Relaxed structures: Fm-3m KCl(110) on R-3m Sr2NI(10-14)

4 cells of KCl(110) on 3 of Sr2NI(10-14), with [1-10] along [20-2-1]; the film is strained by +1.9% and −3.8% in the plane and −0.4% along its normal. The learned potential PET-MAD placed the film on the substrate, for up to three pairs of terminations. DFT then relaxed up to 6 Å on each side of the interface, with the rest of the substrate held and the rest of the film rigid, and the same atoms of each slab alone.

The interface (36 Cl, 21 I, 36 K, 21 N and 42 Sr atoms), relaxed in r2SCAN+rVV10:
156
Lattice="0 8.9908 0 -12.0082 0 0 0 0 51.84" pbc="T T F"
I -8.008 2.681 6.517
I -4.006 2.681 6.517
I -0.003 2.681 6.517
Sr -10.005 5.628 6.69
Sr -6.002 5.628 6.69
Sr -2 5.628 6.69
N -8.008 7.154 7.155
N -4.005 7.154 7.155
N -0.003 7.154 7.155
Sr -10.01 8.935 7.217
Sr -6.007 8.935 7.217
Sr -2.004 8.935 7.217
Sr -8.009 7.328 9.622
Sr -4.007 7.328 9.622
Sr -0.004 7.328 9.622
I -10.007 4.502 9.809
I -6.004 4.502 9.809
I -2.002 4.502 9.809
N -10.009 0.099 9.854
N -6.007 0.099 9.854
N -2.004 0.099 9.854
Sr -12.007 1.787 10.105
Sr -8.004 1.787 10.105
Sr -4.001 1.787 10.105
Sr -10.007 0.141 12.49
Sr -6.004 0.141 12.49
Sr -2.001 0.141 12.49
N -8.005 1.863 12.806
N -4.003 1.863 12.806
N 0 1.863 12.806
I -8.005 6.358 12.806
I -4.003 6.358 12.806
I 0 6.358 12.806
Sr -10.007 3.584 13.121
Sr -6.004 3.584 13.121
Sr -2.001 3.584 13.121
Sr -8.005 1.923 15.464
Sr -4.003 1.923 15.464
Sr 0 1.923 15.464
N -10.007 3.645 15.779
N -6.004 3.645 15.779
N -2.001 3.645 15.779
I -10.007 8.14 15.779
I -6.004 8.14 15.779
I -2.001 8.14 15.779
Sr -8.005 5.366 16.095
Sr -4.003 5.366 16.095
Sr 0 5.366 16.095
Sr -10.007 3.705 18.437
Sr -6.004 3.705 18.437
Sr -2.001 3.705 18.437
I -8.005 0.931 18.752
I -4.003 0.931 18.752
I 0 0.931 18.752
N -8.005 5.427 18.752
N -4.003 5.427 18.752
N 0 5.427 18.752
Sr -10.007 7.148 19.068
Sr -6.004 7.148 19.068
Sr -2.001 7.148 19.068
Sr -7.996 5.502 21.437
Sr -4.012 5.501 21.434
Sr 0.001 5.468 21.394
N -9.99 7.169 21.664
N -6.003 7.184 21.739
N -2.017 7.169 21.66
I -9.972 2.757 21.756
I -2.034 2.758 21.751
Sr -12.004 8.936 21.824
I -6.004 2.782 21.935
Sr -7.968 8.93 22.03
Sr -4.041 8.931 22.022
N 0 0.076 24.226
Sr -10.089 7.3 24.239
Sr -1.921 7.3 24.225
N -8.071 0.035 24.541
N -3.931 0.038 24.529
Sr -5.999 7.3 24.55
Sr -1.848 1.589 24.847
I -0.003 4.603 24.751
Sr -10.161 1.587 24.86
Sr -5.997 1.561 25.128
I -8.077 4.606 25.23
I -3.922 4.605 25.224
Cl -11.977 2.21 27.536
K -8.921 7.319 27.743
K -3.009 7.317 27.741
Cl -11.965 7.153 27.774
Cl -5.967 7.275 27.75
Cl -5.975 2.475 27.953
K -8.96 2.79 28.093
K -2.988 2.798 28.087
K -11.969 4.928 29.84
K -5.966 4.983 29.873
K -11.97 0.305 29.958
Cl -8.971 0.457 30.039
Cl -2.961 0.46 30.032
Cl -8.971 5.046 30.022
Cl -2.96 5.049 30.019
K -5.966 0.337 30.062
Cl -11.966 2.69 32.096
K -8.963 2.722 32.215
Cl -5.961 2.712 32.152
K -2.96 2.722 32.214
Cl -11.967 7.138 32.19
Cl -5.963 7.142 32.212
K -8.972 7.205 32.223
K -2.954 7.207 32.222
K -11.965 0.448 34.38
Cl -8.963 0.448 34.38
K -5.961 0.448 34.38
Cl -2.959 0.448 34.38
K -11.965 4.943 34.38
Cl -8.963 4.943 34.38
K -5.961 4.943 34.38
Cl -2.959 4.943 34.38
Cl -11.965 2.695 36.578
K -8.963 2.695 36.578
Cl -5.961 2.695 36.578
K -2.959 2.695 36.578
Cl -11.965 7.191 36.578
K -8.963 7.191 36.578
Cl -5.961 7.191 36.578
K -2.959 7.191 36.578
K -11.965 0.448 38.776
Cl -8.963 0.448 38.776
K -5.961 0.448 38.776
Cl -2.959 0.448 38.776
K -11.965 4.943 38.776
Cl -8.963 4.943 38.776
K -5.961 4.943 38.776
Cl -2.959 4.943 38.776
Cl -11.965 2.695 40.975
K -8.963 2.695 40.975
Cl -5.961 2.695 40.975
K -2.959 2.695 40.975
Cl -11.965 7.191 40.975
K -8.963 7.191 40.975
Cl -5.961 7.191 40.975
K -2.959 7.191 40.975
Cl -8.957 0.447 43.196
Cl -2.953 0.447 43.196
K -11.962 0.45 43.201
K -5.958 0.45 43.201
K -11.962 4.946 43.201
Cl -8.957 4.943 43.196
K -5.958 4.946 43.201
Cl -2.953 4.943 43.196
Cl -11.965 2.699 45.33
K -8.965 2.691 45.276
Cl -5.961 2.699 45.33
K -2.961 2.691 45.276
Cl -11.965 7.195 45.33
K -8.965 7.186 45.276
Cl -5.961 7.195 45.33
K -2.961 7.186 45.276

The strained slab of Fm-3m KCl(110) alone (36 Cl and 36 K atoms), relaxed in r2SCAN+rVV10:
72
Lattice="0 8.9908 0 -12.0082 0 0 0 0 30.72" pbc="T T F"
Cl -11.957 2.696 6.609
Cl -5.951 2.698 6.609
Cl -11.959 7.195 6.609
Cl -5.954 7.196 6.612
K -8.955 2.688 6.685
K -2.95 2.687 6.688
K -8.957 7.186 6.686
K -2.952 7.18 6.688
K -11.957 0.449 8.732
K -5.952 0.449 8.733
K -11.957 4.945 8.732
K -5.953 4.944 8.731
Cl -8.956 0.445 8.774
Cl -2.951 0.443 8.774
Cl -8.956 4.942 8.772
Cl -2.952 4.937 8.776
Cl -11.96 2.697 10.965
K -8.958 2.69 10.985
Cl -5.957 2.695 10.964
K -2.953 2.689 10.984
Cl -11.954 7.193 10.964
K -8.953 7.188 10.985
Cl -5.953 7.191 10.964
K -2.949 7.186 10.987
K -11.956 0.447 13.161
Cl -8.954 0.447 13.161
K -5.952 0.447 13.161
Cl -2.95 0.447 13.161
K -11.956 4.942 13.161
Cl -8.954 4.942 13.161
K -5.952 4.942 13.161
Cl -2.95 4.942 13.161
Cl -11.956 2.694 15.36
K -8.954 2.694 15.36
Cl -5.952 2.694 15.36
K -2.95 2.694 15.36
Cl -11.956 7.19 15.36
K -8.954 7.19 15.36
Cl -5.952 7.19 15.36
K -2.95 7.19 15.36
K -11.956 0.447 17.558
Cl -8.954 0.447 17.558
K -5.952 0.447 17.558
Cl -2.95 0.447 17.558
K -11.956 4.942 17.558
Cl -8.954 4.942 17.558
K -5.952 4.942 17.558
Cl -2.95 4.942 17.558
Cl -11.956 2.694 19.757
K -8.954 2.694 19.757
Cl -5.952 2.694 19.757
K -2.95 2.694 19.757
Cl -11.956 7.19 19.757
K -8.954 7.19 19.757
Cl -5.952 7.19 19.757
K -2.95 7.19 19.757
K -11.954 0.449 21.983
Cl -8.948 0.446 21.977
K -5.949 0.449 21.983
Cl -2.944 0.446 21.977
K -11.954 4.944 21.983
Cl -8.948 4.942 21.977
K -5.949 4.944 21.983
Cl -2.944 4.942 21.977
Cl -11.956 2.698 24.111
K -8.956 2.69 24.058
Cl -5.952 2.698 24.111
K -2.952 2.69 24.058
Cl -11.956 7.193 24.111
K -8.956 7.185 24.058
Cl -5.952 7.193 24.111
K -2.952 7.185 24.058
